Relaxed point defects in Rb2AlCu3S4 (Ibam)

Each is one defect in a periodic cell, named by the atoms that it adds and removes. Nearby atoms may have rearranged, and its site needn't be the most stable one. Unless it was free, the lattice is the bulk crystal's, which may come from another functional.

Cu in place of one S atom (Al6Cu19Rb12S23, charge -3), relaxed in r2SCAN+rVV10:
60
Lattice="0 10.906 0 8.2281 5.453 -6.7393 -8.2281 5.453 -6.7393" pbc="T T T"
Cu 1.348 12.444 -11.55
S -1.639 15.14 -11.459
S -1.373 9.468 -11.45
S 1.485 17.634 -11.407
Cu 2.714 10.736 -10.841
Al 0.286 10.772 -10.351
Cu 3.317 13.018 -10.39
Cu 0.037 13.876 -10.328
Cu -2.852 8.308 -10.091
Cu -2.673 10.895 -10.098
Cu -2.638 13.482 -10.052
Al 2.723 16.293 -10.06
Al -2.86 16.4 -10.108
Cu -0.069 16.393 -10.098
Cu -0.046 18.955 -10.058
Cu 2.725 8.379 -10.04
S -1.14 12.149 -8.884
S -1.581 17.666 -8.752
S -4.267 9.622 -8.744
S -4.039 15.022 -8.732
S 1.376 15.119 -8.721
S 4.017 17.627 -8.727
S 1.202 9.394 -8.613
S 4.504 12.457 -8.388
Rb 1.513 12.294 -6.98
Rb -4.213 6.879 -6.808
Rb -1.476 9.517 -6.75
Rb 3.988 9.529 -6.793
Rb -7.035 9.625 -6.772
Rb -3.975 12.223 -6.771
Rb -6.762 14.863 -6.76
Rb -1.264 14.926 -6.76
Rb 1.232 6.823 -6.689
Rb 6.739 6.902 -6.664
Rb 7.088 12.293 -6.658
Rb 4.182 15.062 -6.672
S -3.892 14.732 -4.827
S 1.441 4.151 -4.696
S -1.546 6.776 -4.725
S 4.002 6.786 -4.677
S 1.274 9.589 -4.703
S -1.165 12.226 -4.735
S 4.063 12.24 -4.694
S -4.132 9.638 -4.64
Cu -0.097 5.466 -3.406
Al 2.721 5.462 -3.377
Al -3.167 5.651 -3.445
Cu -0.018 8.031 -3.407
Cu 2.761 8.334 -3.362
Cu -2.676 10.927 -3.352
Al 0.05 10.946 -3.366
Cu -0.101 2.917 -3.28
Cu 2.695 10.914 -3.304
Cu -2.72 13.43 -3.303
Cu 2.657 13.528 -3.338
Cu -2.574 8.365 -3.224
S -1.636 4.25 -2.108
S 1.456 6.776 -2.055
S -1.162 9.673 -1.973
S 1.24 12.272 -1.956

Cu in place of one S atom (Al6Cu19Rb12S23, charge -2, atomic moments summing to 0.5 μB), relaxed in r2SCAN+rVV10:
60
Lattice="0 10.906 0 8.2281 5.453 -6.7393 -8.2281 5.453 -6.7393" pbc="T T T"
Cu 1.424 12.469 -11.475
S -1.628 15.118 -11.474
S -1.351 9.546 -11.446
S 1.482 17.626 -11.428
Cu 2.665 10.726 -10.568
Cu 3.428 12.991 -10.444
Al 0.064 11.032 -10.305
Cu -0.182 13.692 -10.311
Cu -2.819 8.323 -10.107
Cu 2.716 8.287 -10.067
Cu -2.721 10.897 -10.078
Cu -2.771 13.489 -10.054
Cu -0.066 16.337 -10.115
Al 2.715 16.265 -10.08
Al -2.83 16.406 -10.111
Cu -0.017 18.968 -10.102
S 1.24 9.584 -8.791
S 1.36 15.033 -8.806
S -1.528 17.691 -8.781
S -4.275 9.611 -8.747
S -1.325 12.191 -8.728
S -4.048 15.058 -8.739
S 3.982 17.621 -8.738
S 4.5 12.386 -8.459
Rb 1.5 12.319 -6.928
Rb -4.149 6.86 -6.825
Rb 1.233 6.854 -6.778
Rb -1.449 9.508 -6.759
Rb 3.976 9.526 -6.805
Rb -1.274 14.945 -6.752
Rb 6.714 6.906 -6.708
Rb -7.011 9.574 -6.746
Rb -4.03 12.245 -6.719
Rb 7.077 12.327 -6.655
Rb -6.746 14.945 -6.685
Rb 4.186 15.026 -6.705
S -3.903 3.9 -4.755
S 1.449 4.157 -4.72
S -1.513 6.766 -4.726
S 3.98 6.777 -4.705
S 1.279 9.6 -4.721
S -1.184 12.211 -4.722
S 4.109 12.248 -4.709
S -4.123 9.613 -4.646
Cu -0.059 5.457 -3.401
Al 2.713 5.464 -3.376
Al -3.014 5.569 -3.413
Cu 0.041 8.029 -3.409
Cu 2.752 8.335 -3.369
Al 0.053 10.941 -3.359
Cu 2.677 13.527 -3.359
Cu -0.054 2.893 -3.312
Cu -2.685 10.9 -3.343
Cu 2.704 10.926 -3.331
Cu -2.711 13.405 -3.319
Cu -2.499 8.34 -3.225
S -1.571 4.202 -2.085
S 1.461 6.78 -2.032
S -1.153 9.667 -1.959
S 1.261 12.269 -1.96

Cu in place of one S atom (Al6Cu19Rb12S23, charge -4, atomic moments summing to 0.5 μB), loosely relaxed in r2SCAN+rVV10:
60
Lattice="0 10.906 0 8.2281 5.453 -6.7393 -8.2281 5.453 -6.7393" pbc="T T T"
Cu 1.367 12.337 -11.736
S -1.35 9.511 -11.423
S -1.589 15.074 -11.416
S 1.475 17.622 -11.394
Cu 2.713 10.675 -10.914
Al 0.307 10.96 -10.252
Cu 3.14 12.943 -10.294
Cu 0.783 13.916 -10.217
Cu -2.848 8.337 -10.127
Cu -2.71 10.927 -10.133
Cu -0.072 16.339 -10.11
Al -2.849 16.367 -10.125
Cu -0.041 18.97 -10.077
Cu 2.72 8.36 -10.022
Cu -2.54 13.519 -9.966
Al 2.721 16.283 -10.047
S -4.312 9.592 -8.766
S -1.592 17.663 -8.783
S -1.29 12.085 -8.733
S -4.061 15.023 -8.743
S 4.039 17.642 -8.73
S 1.189 9.413 -8.624
S 1.399 15.293 -8.535
S 4.498 12.479 -8.362
Rb 1.497 12.309 -6.987
Rb -4.2 6.891 -6.82
Rb -1.505 9.479 -6.756
Rb 3.997 9.527 -6.803
Rb -7.048 9.598 -6.785
Rb -4.032 12.198 -6.788
Rb -6.795 14.835 -6.786
Rb -1.306 14.93 -6.756
Rb 4.213 15.082 -6.659
Rb 1.217 6.918 -6.627
Rb 6.788 6.882 -6.645
Rb 7.073 12.294 -6.628
S -1.171 12.219 -4.765
S -3.889 14.673 -4.838
S 1.427 4.152 -4.719
S -1.573 6.766 -4.729
S 3.987 6.79 -4.676
S 1.259 9.579 -4.718
S 4.089 12.211 -4.722
S -4.127 9.669 -4.649
Al -3.247 5.683 -3.456
Cu -0.117 5.463 -3.414
Al 2.703 5.453 -3.395
Cu -0.087 8.03 -3.402
Cu 2.747 8.332 -3.371
Cu -2.663 10.937 -3.368
Al 0.035 10.942 -3.392
Cu 2.662 13.511 -3.383
Cu -0.113 2.918 -3.294
Cu -2.696 8.373 -3.262
Cu 2.698 10.908 -3.339
Cu -2.697 13.43 -3.296
S -1.652 4.264 -2.113
S 1.431 6.766 -2.076
S -1.18 9.656 -2.002
S 1.23 12.265 -2.025

Cu in place of one Al atom (Al5Cu19Rb12S24, charge -2), relaxed in r2SCAN+rVV10:
60
Lattice="0 10.906 0 8.2281 5.453 -6.7393 -8.2281 5.453 -6.7393" pbc="T T T"
S -1.346 9.5 -11.541
S 1.35 12.312 -11.541
S -1.497 15.052 -11.428
S 1.501 17.666 -11.428
Cu -2.758 8.321 -10.163
Cu 2.765 13.485 -10.161
Cu 0.015 8.193 -10.122
Cu -2.558 10.909 -10.113
Cu 0 10.903 -10.098
Cu 2.555 10.9 -10.118
Cu -0.009 13.614 -10.122
Al -2.778 16.358 -10.106
Cu 0.002 16.358 -10.104
Al 2.782 16.359 -10.106
Cu 2.78 8.321 -10.042
Cu -2.776 13.486 -10.044
S -4.232 9.58 -8.775
S 4.238 12.232 -8.773
S 1.502 15.054 -8.788
S -1.498 17.664 -8.788
S 1.35 9.5 -8.676
S -1.347 12.309 -8.677
S -4.072 15.089 -8.738
S 4.076 17.627 -8.738
Rb -1.421 9.538 -6.861
Rb 1.426 12.271 -6.86
Rb 1.268 6.841 -6.766
Rb -1.267 14.971 -6.765
Rb -4.203 6.878 -6.733
Rb -6.957 9.518 -6.712
Rb 4.029 9.481 -6.744
Rb -4.027 12.334 -6.745
Rb 6.96 12.294 -6.712
Rb 4.207 14.932 -6.733
Rb 6.804 6.818 -6.62
Rb -6.8 14.992 -6.619
S -3.994 4.13 -4.703
S 1.481 4.147 -4.723
S -1.478 6.759 -4.722
S 3.995 6.775 -4.704
S -4.153 9.639 -4.736
S 1.24 9.58 -4.722
S -1.237 12.232 -4.722
S 4.156 12.172 -4.737
Cu 0.004 2.884 -3.365
Al -2.763 5.454 -3.369
Cu 0.001 5.452 -3.372
Al 2.766 5.451 -3.369
Cu 0 8.021 -3.365
Cu -2.739 8.324 -3.378
Cu 2.743 8.325 -3.37
Cu -2.687 10.905 -3.365
Al 0.002 10.906 -3.37
Cu 2.693 10.906 -3.364
Cu -2.741 13.486 -3.371
Cu 2.741 13.488 -3.378
S -1.479 4.147 -2.017
S 1.482 6.757 -2.017
S -1.233 9.579 -2.016
S 1.237 12.232 -2.016

Cu in place of one Al atom (Al5Cu19Rb12S24, charge -1, atomic moments summing to 0.9 μB), relaxed in r2SCAN+rVV10:
60
Lattice="0 10.906 0 8.2281 5.453 -6.7393 -8.2281 5.453 -6.7393" pbc="T T T"
S -1.325 9.545 -11.497
S 1.329 12.266 -11.497
S -1.485 15.039 -11.429
S 1.488 17.678 -11.428
Cu -2.773 8.324 -10.174
Cu 2.778 13.485 -10.173
Cu 0.002 8.19 -10.109
Cu -2.623 10.9 -10.103
Cu 0.002 10.905 -10.107
Cu 2.624 10.908 -10.106
Cu 0.001 13.621 -10.11
Al -2.76 16.358 -10.109
Cu 0.002 16.359 -10.105
Al 2.764 16.359 -10.109
Cu 2.793 8.325 -10.047
Cu -2.789 13.484 -10.049
S -4.224 9.592 -8.774
S 4.227 12.219 -8.773
S 1.487 15.036 -8.79
S -1.485 17.681 -8.789
S 1.349 9.525 -8.713
S -1.345 12.284 -8.713
S -4.049 15.083 -8.744
S 4.053 17.633 -8.745
Rb 1.272 6.85 -6.755
Rb -1.423 9.536 -6.822
Rb 1.427 12.276 -6.823
Rb -1.27 14.96 -6.754
Rb 6.791 6.827 -6.661
Rb -4.203 6.872 -6.74
Rb -6.957 9.508 -6.723
Rb 4.03 9.481 -6.735
Rb -4.027 12.33 -6.735
Rb 6.959 12.304 -6.725
Rb 4.206 14.938 -6.742
Rb -6.788 14.982 -6.66
S -3.995 4.135 -4.708
S 1.479 4.14 -4.723
S -1.475 6.764 -4.723
S 3.998 6.77 -4.708
S -4.181 9.617 -4.732
S 1.253 9.59 -4.718
S -1.249 12.222 -4.718
S 4.185 12.195 -4.732
Cu 0.002 2.877 -3.365
Al -2.745 5.45 -3.371
Cu 0.001 5.452 -3.372
Al 2.748 5.454 -3.371
Cu 0.002 8.028 -3.366
Cu -2.735 8.322 -3.379
Cu 2.741 8.327 -3.368
Cu -2.707 10.901 -3.364
Al 0.002 10.906 -3.367
Cu 2.713 10.909 -3.364
Cu -2.738 13.483 -3.369
Cu 2.738 13.489 -3.379
S -1.477 4.141 -2.016
S 1.48 6.763 -2.016
S -1.244 9.582 -2.017
S 1.248 12.229 -2.017

Al in place of one S atom (Al7Cu18Rb12S23, charge +1), loosely relaxed in r2SCAN+rVV10:
60
Lattice="0 10.906 0 8.2281 5.453 -6.7393 -8.2281 5.453 -6.7393" pbc="T T T"
S -1.604 15.144 -11.559
S -1.163 9.602 -11.453
S 1.492 17.689 -11.488
Al 1.313 12.636 -11.3
Cu -0.047 16.435 -10.258
Cu 2.616 11.002 -10.228
Cu -2.848 13.505 -10.151
Cu -0.29 13.967 -10.157
Al 2.728 16.367 -10.171
Cu -2.713 8.334 -10.131
Cu -2.686 10.919 -10.142
Al -2.812 16.388 -10.129
Cu -0.019 18.927 -10.085
Cu 2.751 8.4 -10.034
Al 0.231 10.616 -9.962
Cu 3.109 13.633 -9.891
S -1.09 12.213 -8.952
S 1.465 14.952 -8.891
S -4.172 9.624 -8.79
S 4.198 12.081 -8.754
S -4.015 15.025 -8.772
S -1.488 17.622 -8.783
S 3.987 17.612 -8.785
S 1.25 9.274 -8.514
Rb -6.981 9.657 -6.897
Rb -4.152 6.872 -6.818
Rb 6.683 6.881 -6.775
Rb -3.986 12.309 -6.772
Rb 1.472 12.277 -6.752
Rb 6.939 12.339 -6.767
Rb -6.749 14.93 -6.762
Rb 1.262 6.656 -6.667
Rb -1.479 9.501 -6.73
Rb 3.992 9.455 -6.714
Rb -1.28 14.908 -6.744
Rb 4.237 14.948 -6.713
S 1.474 4.105 -4.713
S -4.084 4.154 -4.702
S -1.495 6.742 -4.734
S 4.015 6.74 -4.748
S -4.211 9.564 -4.747
S 1.253 9.606 -4.712
S -1.28 12.211 -4.722
S 4.169 12.273 -4.71
Cu -0.003 2.835 -3.368
Al -2.731 5.408 -3.402
Cu -0.001 5.438 -3.401
Al 2.755 5.444 -3.398
Cu 0.016 8.031 -3.396
Cu -2.591 8.348 -3.42
Cu 2.724 8.329 -3.401
Cu -2.741 10.902 -3.371
Al -0.001 10.915 -3.361
Cu -2.778 13.484 -3.372
Cu 2.718 10.915 -3.349
Cu 2.709 13.5 -3.347
S 1.487 6.778 -2.071
S -1.488 4.115 -2.05
S -1.264 9.597 -2.012
S 1.251 12.221 -1.981

Al in place of one S atom (Al7Cu18Rb12S23, charge +3), loosely relaxed in r2SCAN+rVV10:
60
Lattice="0 10.906 0 8.2281 5.453 -6.7393 -8.2281 5.453 -6.7393" pbc="T T T"
S -1.546 15.068 -11.568
S -1.2 9.638 -11.5
S 1.457 17.667 -11.531
Al 1.56 12.948 -10.606
Cu -0.064 16.42 -10.303
Cu -2.98 13.506 -10.164
Al 2.711 16.368 -10.221
Cu -2.713 8.319 -10.136
Cu 2.741 8.252 -10.132
Cu -2.767 10.908 -10.141
Al -2.772 16.369 -10.129
Cu -0.037 18.945 -10.136
Al -0.049 10.771 -9.999
Cu 2.612 10.862 -10.021
Cu -0.518 13.939 -9.97
Cu 3.638 13.697 -9.819
S 1.491 14.792 -8.998
S -4.181 9.591 -8.79
S -1.275 12.199 -8.783
S -4.006 15.042 -8.778
S -1.423 17.619 -8.801
S 3.904 17.587 -8.774
S 1.265 9.493 -8.74
S 4.153 11.993 -8.633
Rb -6.983 9.564 -6.884
Rb -4.153 6.85 -6.827
Rb 6.709 6.869 -6.774
Rb -1.448 9.495 -6.775
Rb -4.031 12.328 -6.769
Rb 6.938 12.331 -6.802
Rb -6.75 14.942 -6.79
Rb 1.24 6.778 -6.731
Rb 3.961 9.403 -6.702
Rb 1.435 12.282 -6.65
Rb -1.324 14.932 -6.677
Rb 4.221 14.933 -6.685
S 3.982 6.718 -4.758
S -4.229 9.564 -4.797
S 1.453 4.108 -4.725
S -4.143 4.203 -4.69
S -1.501 6.715 -4.723
S 1.249 9.621 -4.717
S -1.332 12.208 -4.693
S 4.222 12.242 -4.712
Cu -2.265 8.513 -3.645
Cu -0.006 2.835 -3.364
Al -2.752 5.414 -3.366
Cu -0.006 5.426 -3.377
Al 2.731 5.42 -3.388
Cu 0.145 8.012 -3.404
Cu 2.703 8.332 -3.393
Al 0 10.937 -3.354
Cu 2.728 10.926 -3.36
Cu -2.809 13.496 -3.358
Cu 2.728 13.497 -3.365
Cu -2.778 10.932 -3.323
S -1.515 4.089 -2.044
S 1.484 6.744 -2.042
S -1.26 9.63 -1.997
S 1.272 12.235 -1.989

Al in place of one S atom (Al7Cu18Rb12S23, charge -1), loosely relaxed in r2SCAN+rVV10:
60
Lattice="0 10.906 0 8.2281 5.453 -6.7393 -8.2281 5.453 -6.7393" pbc="T T T"
Al 1.396 12.624 -11.455
S -1.651 15.107 -11.508
S 1.482 17.661 -11.452
S -1.221 9.608 -11.409
Cu 2.693 11.03 -10.318
Cu -0.452 13.554 -10.332
Cu 3.218 13.491 -10.167
Cu -0.024 16.257 -10.203
Al 2.748 16.292 -10.18
Cu -2.7 8.302 -10.139
Cu -2.689 10.879 -10.093
Al -2.83 16.379 -10.116
Cu 0.008 18.922 -10.097
Cu 2.695 8.443 -9.997
Al 0.126 10.977 -10.021
Cu -2.923 13.44 -10.016
S 1.46 14.776 -9.069
S -4.238 9.582 -8.795
S -1.474 17.6 -8.797
S 3.943 17.6 -8.759
S 4.344 12.175 -8.686
S -4.072 15.06 -8.739
S 1.163 9.421 -8.592
S -1.406 12.176 -8.629
Rb -6.975 9.682 -6.874
Rb 1.245 6.726 -6.775
Rb -4.093 6.905 -6.809
Rb 3.962 9.483 -6.764
Rb 1.473 12.292 -6.834
Rb -1.277 14.922 -6.778
Rb 6.682 6.877 -6.746
Rb -1.472 9.479 -6.747
Rb -4.067 12.326 -6.706
Rb 6.989 12.341 -6.695
Rb 4.239 14.937 -6.748
Rb -6.742 15.007 -6.65
S 1.476 4.135 -4.76
S -4.007 4.092 -4.661
S -1.466 6.735 -4.729
S 3.987 6.751 -4.744
S 1.253 9.614 -4.729
S -4.028 9.698 -4.746
S -1.226 12.252 -4.697
S 4.148 12.261 -4.718
Cu 0.033 2.875 -3.371
Al -2.731 5.433 -3.365
Cu 0.014 5.447 -3.408
Al 2.747 5.444 -3.402
Cu 0.045 8.045 -3.404
Cu 2.714 8.34 -3.4
Cu -2.531 8.352 -3.366
Al 0.023 10.934 -3.357
Cu 2.71 10.925 -3.355
Cu 2.693 13.506 -3.364
Cu -2.669 10.959 -3.319
Cu -2.784 13.475 -3.321
S 1.484 6.787 -2.066
S -1.458 4.118 -2.034
S -1.2 9.613 -1.977
S 1.264 12.235 -1.987

Al in place of one S atom (Al7Cu18Rb12S23, charge -3), loosely relaxed in r2SCAN+rVV10:
60
Lattice="0 10.906 0 8.2281 5.453 -6.7393 -8.2281 5.453 -6.7393" pbc="T T T"
Al 1.439 12.432 -11.768
S -1.303 9.579 -11.388
S -1.566 15.071 -11.435
S 1.475 17.64 -11.4
Cu 2.692 10.698 -10.884
Cu -2.793 8.355 -10.117
Cu -2.669 10.951 -10.084
Al 0.275 10.984 -10.139
Cu 3.039 12.909 -10.076
Cu -0.035 16.251 -10.12
Al -2.809 16.368 -10.125
Cu -0.017 18.947 -10.079
Cu 2.69 8.371 -9.991
Cu -2.572 13.523 -9.994
Al 2.727 16.316 -10.049
Cu 0.536 13.551 -9.911
S -4.295 9.623 -8.773
S -4.054 15.05 -8.752
S -1.534 17.661 -8.795
S 4.002 17.661 -8.71
S 1.177 9.443 -8.607
S -1.328 12.168 -8.634
S 1.416 15.207 -8.602
S 4.491 12.4 -8.398
Rb -4.096 6.911 -6.885
Rb -7.07 9.708 -6.862
Rb 3.997 9.517 -6.765
Rb 1.493 12.286 -6.835
Rb -6.797 14.854 -6.815
Rb 1.209 6.879 -6.659
Rb 6.716 6.882 -6.712
Rb -1.525 9.493 -6.739
Rb -4.066 12.251 -6.747
Rb -1.302 14.949 -6.743
Rb 4.224 15.056 -6.659
Rb 7.064 12.346 -6.604
S -3.896 3.851 -4.757
S 1.435 4.171 -4.728
S -1.605 6.763 -4.72
S 4.014 6.797 -4.686
S 1.241 9.574 -4.725
S -1.223 12.223 -4.745
S 4.143 12.234 -4.717
S -4.172 9.662 -4.648
Cu -0.109 5.474 -3.426
Al 2.718 5.48 -3.406
Al -3.125 5.6 -3.401
Cu -0.126 8.042 -3.414
Cu 2.772 8.351 -3.397
Cu -2.714 10.933 -3.357
Al 0.016 10.936 -3.397
Cu 2.71 10.919 -3.378
Cu 2.701 13.532 -3.401
Cu -0.094 2.92 -3.329
Cu -2.76 8.374 -3.288
Cu -2.698 13.424 -3.268
S -1.605 4.243 -2.085
S 1.432 6.806 -2.108
S 1.243 12.267 -2.075
S -1.213 9.65 -2.011

Al in place of one S atom (Al7Cu18Rb12S23, charge +2, atomic moments summing to 0.5 μB), relaxed in r2SCAN+rVV10:
60
Lattice="0 10.906 0 8.2281 5.453 -6.7393 -8.2281 5.453 -6.7393" pbc="T T T"
S -1.579 15.121 -11.564
S -1.182 9.622 -11.465
S 1.484 17.665 -11.507
Al 1.416 12.86 -10.941
Cu -0.04 16.425 -10.262
Al 2.721 16.34 -10.197
Cu -2.711 8.323 -10.126
Cu 2.742 8.313 -10.106
Cu -2.739 10.902 -10.135
Cu -2.963 13.489 -10.141
Al -2.789 16.39 -10.124
Cu -0.009 18.943 -10.105
Al 0.064 10.724 -9.975
Cu 2.568 10.966 -10.037
Cu -0.502 13.97 -10.004
Cu 3.425 13.568 -9.889
S 1.48 14.792 -9.011
S -4.183 9.606 -8.782
S -1.226 12.201 -8.832
S -4.011 15.042 -8.773
S -1.442 17.625 -8.785
S 3.929 17.585 -8.776
S 1.291 9.425 -8.64
S 4.197 12.003 -8.625
Rb -6.982 9.616 -6.9
Rb -4.152 6.857 -6.813
Rb 6.715 6.876 -6.754
Rb -1.451 9.497 -6.755
Rb -4.015 12.322 -6.756
Rb 6.958 12.341 -6.779
Rb -6.745 14.949 -6.761
Rb 1.247 6.737 -6.723
Rb 3.977 9.402 -6.693
Rb 1.448 12.293 -6.69
Rb -1.314 14.93 -6.687
Rb 4.235 14.931 -6.711
S 3.995 6.719 -4.76
S -4.198 9.543 -4.764
S 1.464 4.112 -4.726
S -4.128 4.201 -4.685
S -1.5 6.729 -4.707
S 1.251 9.623 -4.718
S -1.307 12.214 -4.704
S 4.198 12.267 -4.706
Cu -2.393 8.479 -3.567
Cu 0.002 2.835 -3.37
Al -2.749 5.409 -3.357
Cu -0.003 5.429 -3.387
Al 2.741 5.43 -3.393
Cu 0.096 8.023 -3.414
Cu 2.702 8.337 -3.397
Al 0.002 10.933 -3.352
Cu 2.725 10.926 -3.354
Cu -2.816 13.505 -3.375
Cu 2.717 13.503 -3.355
Cu -2.756 10.945 -3.34
S 1.49 6.766 -2.056
S -1.493 4.084 -2.044
S -1.252 9.623 -1.994
S 1.268 12.231 -1.979

Al in place of one S atom (Al7Cu18Rb12S23, charge -2, atomic moments summing to 0.5 μB), loosely relaxed in r2SCAN+rVV10:
60
Lattice="0 10.906 0 8.2281 5.453 -6.7393 -8.2281 5.453 -6.7393" pbc="T T T"
Al 1.368 12.482 -11.59
S -1.36 9.52 -11.419
S -1.607 15.107 -11.441
S 1.487 17.659 -11.404
Cu 2.618 10.782 -10.642
Cu 3.259 13.118 -10.356
Al 0.113 10.906 -10.176
Cu -0.067 13.745 -10.232
Cu -2.836 8.313 -10.098
Cu -2.701 10.898 -10.073
Al 2.719 16.306 -10.055
Al -2.837 16.39 -10.105
Cu -0.048 16.365 -10.095
Cu -0.034 18.973 -10.075
Cu 2.687 8.361 -9.987
Cu -2.693 13.488 -10.024
S -1.548 17.668 -8.768
S -4.279 9.612 -8.743
S -1.319 12.16 -8.692
S -4.055 15.043 -8.734
S 1.386 15.091 -8.734
S 3.994 17.648 -8.717
S 1.175 9.466 -8.627
S 4.455 12.315 -8.552
Rb 1.489 12.308 -6.927
Rb -4.122 6.873 -6.833
Rb 3.986 9.51 -6.766
Rb -7 9.683 -6.806
Rb -1.282 14.94 -6.753
Rb 1.235 6.824 -6.715
Rb 6.692 6.878 -6.711
Rb -1.504 9.498 -6.724
Rb -4.028 12.294 -6.704
Rb 7.02 12.325 -6.653
Rb -6.774 14.895 -6.738
Rb 4.195 14.992 -6.722
S -3.928 3.992 -4.667
S 1.463 4.158 -4.727
S -1.513 6.748 -4.715
S 4.004 6.78 -4.694
S 1.253 9.593 -4.726
S -1.208 12.24 -4.723
S 4.111 12.229 -4.723
S -4.122 9.668 -4.643
Cu -0.034 5.46 -3.397
Al 2.731 5.466 -3.382
Cu -0.005 8.048 -3.4
Cu 2.76 8.339 -3.386
Al 0.033 10.94 -3.372
Cu 2.705 10.91 -3.352
Cu 2.692 13.518 -3.368
Cu -0.013 2.89 -3.336
Al -2.861 5.502 -3.341
Cu -2.583 8.36 -3.291
Cu -2.685 10.939 -3.332
Cu -2.706 13.437 -3.285
S 1.463 6.797 -2.058
S -1.495 4.17 -2.027
S -1.188 9.648 -1.98
S 1.262 12.249 -2.007

Al in place of one Rb atom (Al7Cu18Rb11S24, charge +2), loosely relaxed in r2SCAN+rVV10:
60
Lattice="0 10.906 0 8.2281 5.453 -6.7393 -8.2281 5.453 -6.7393" pbc="T T T"
S 1.443 17.426 -11.771
S 1.223 12.197 -11.511
S -1.556 15.033 -11.482
S -1.362 9.591 -11.44
Cu -2.72 8.261 -10.177
Al 0.004 10.885 -10.153
Cu 2.713 10.953 -10.195
Cu 2.717 13.526 -10.194
Cu -0.02 13.759 -10.205
Cu -0.021 16.348 -10.217
Al 2.67 16.307 -10.195
Cu -2.74 10.925 -10.086
Cu -2.685 13.525 -10.067
Al -2.783 16.339 -10.117
Cu -0.047 18.931 -10.124
Cu 2.905 8.434 -10.012
S 1.255 9.483 -8.859
S 3.959 17.611 -8.91
S -1.227 12.17 -8.767
S 4.146 12.256 -8.837
S 1.435 15.021 -8.843
S -1.454 17.644 -8.815
S -4.017 15.058 -8.721
S -4.441 9.611 -8.48
Al -5.911 10.522 -6.75
Rb -4.276 6.787 -6.744
Rb 1.299 6.822 -6.746
Rb 6.788 6.934 -6.747
Rb -1.442 9.43 -6.744
Rb 3.972 9.487 -6.744
Rb 1.465 12.264 -6.747
Rb 6.796 12.252 -6.749
Rb -3.677 12.588 -6.741
Rb -6.836 14.934 -6.745
Rb -1.178 15.006 -6.746
Rb 4.165 14.979 -6.75
S -4.442 9.613 -5.021
S -4.021 4.148 -4.767
S 1.435 4.111 -4.653
S -1.455 6.735 -4.679
S -1.225 12.167 -4.726
S 4.147 12.256 -4.657
S 3.96 6.704 -4.587
S 1.257 9.473 -4.625
Cu 2.913 8.423 -3.465
Al -2.785 5.43 -3.375
Cu -0.052 8.014 -3.356
Cu -2.744 10.92 -3.42
Cu -2.683 13.516 -3.414
Cu -0.021 2.848 -3.283
Cu -0.021 5.432 -3.288
Al 2.671 5.4 -3.304
Cu -2.708 8.251 -3.304
Al 0.004 10.881 -3.339
Cu 2.714 10.944 -3.301
Cu 2.71 13.515 -3.305
S -1.555 4.126 -2.01
S -1.367 9.594 -2.05
S 1.226 12.194 -1.981
S 1.446 6.524 -1.731

Al in place of one Rb atom (Al7Cu18Rb11S24, charge +1, atomic moments summing to 0.6 μB), loosely relaxed in r2SCAN+rVV10:
60
Lattice="0 10.906 0 8.2281 5.453 -6.7393 -8.2281 5.453 -6.7393" pbc="T T T"
S 1.483 17.552 -11.623
S 1.243 12.194 -11.472
S -1.527 15.041 -11.46
S -1.335 9.575 -11.429
Cu 2.722 13.506 -10.153
Cu 0.003 13.77 -10.185
Cu -0.005 16.343 -10.177
Cu 0.004 18.893 -10.189
Cu -2.794 8.326 -10.076
Cu 2.803 8.34 -10.114
Al -0.004 10.881 -10.132
Cu 2.723 10.914 -10.145
Cu -2.702 13.499 -10.08
Al -2.775 16.348 -10.113
Al 2.714 16.323 -10.132
Cu -2.766 10.907 -10.039
S 1.253 9.498 -8.833
S -1.232 12.19 -8.758
S 4.176 12.231 -8.801
S 1.451 15.035 -8.799
S 3.991 17.649 -8.844
S -1.47 17.663 -8.806
S -4.023 15.05 -8.736
S -4.316 9.603 -8.646
Rb 1.276 6.828 -6.747
Rb -4.301 6.854 -6.747
Rb 6.846 6.956 -6.748
Rb -1.45 9.449 -6.746
Rb 3.991 9.479 -6.745
Al -6.292 10.318 -6.74
Rb 1.476 12.277 -6.748
Rb 6.854 12.257 -6.748
Rb -3.802 12.467 -6.748
Rb -6.821 14.965 -6.747
Rb -1.235 14.992 -6.746
Rb 4.207 14.976 -6.747
S -4.022 4.142 -4.758
S -4.319 9.604 -4.85
S 1.448 4.13 -4.694
S -1.47 6.76 -4.684
S 1.253 9.496 -4.66
S -1.234 12.192 -4.735
S 4.179 12.233 -4.693
S 3.992 6.743 -4.649
Cu -2.768 10.907 -3.457
Al -2.776 5.441 -3.381
Al 2.714 5.416 -3.361
Cu -2.794 8.326 -3.414
Cu 2.8 8.338 -3.376
Al -0.005 10.881 -3.363
Cu 2.725 10.914 -3.351
Cu -2.703 13.5 -3.411
Cu 0.003 2.865 -3.304
Cu -0.007 5.437 -3.311
Cu 0.006 7.986 -3.296
Cu 2.721 13.507 -3.342
S -1.337 9.577 -2.064
S -1.528 4.136 -2.031
S 1.243 12.192 -2.023
S 1.485 6.645 -1.868
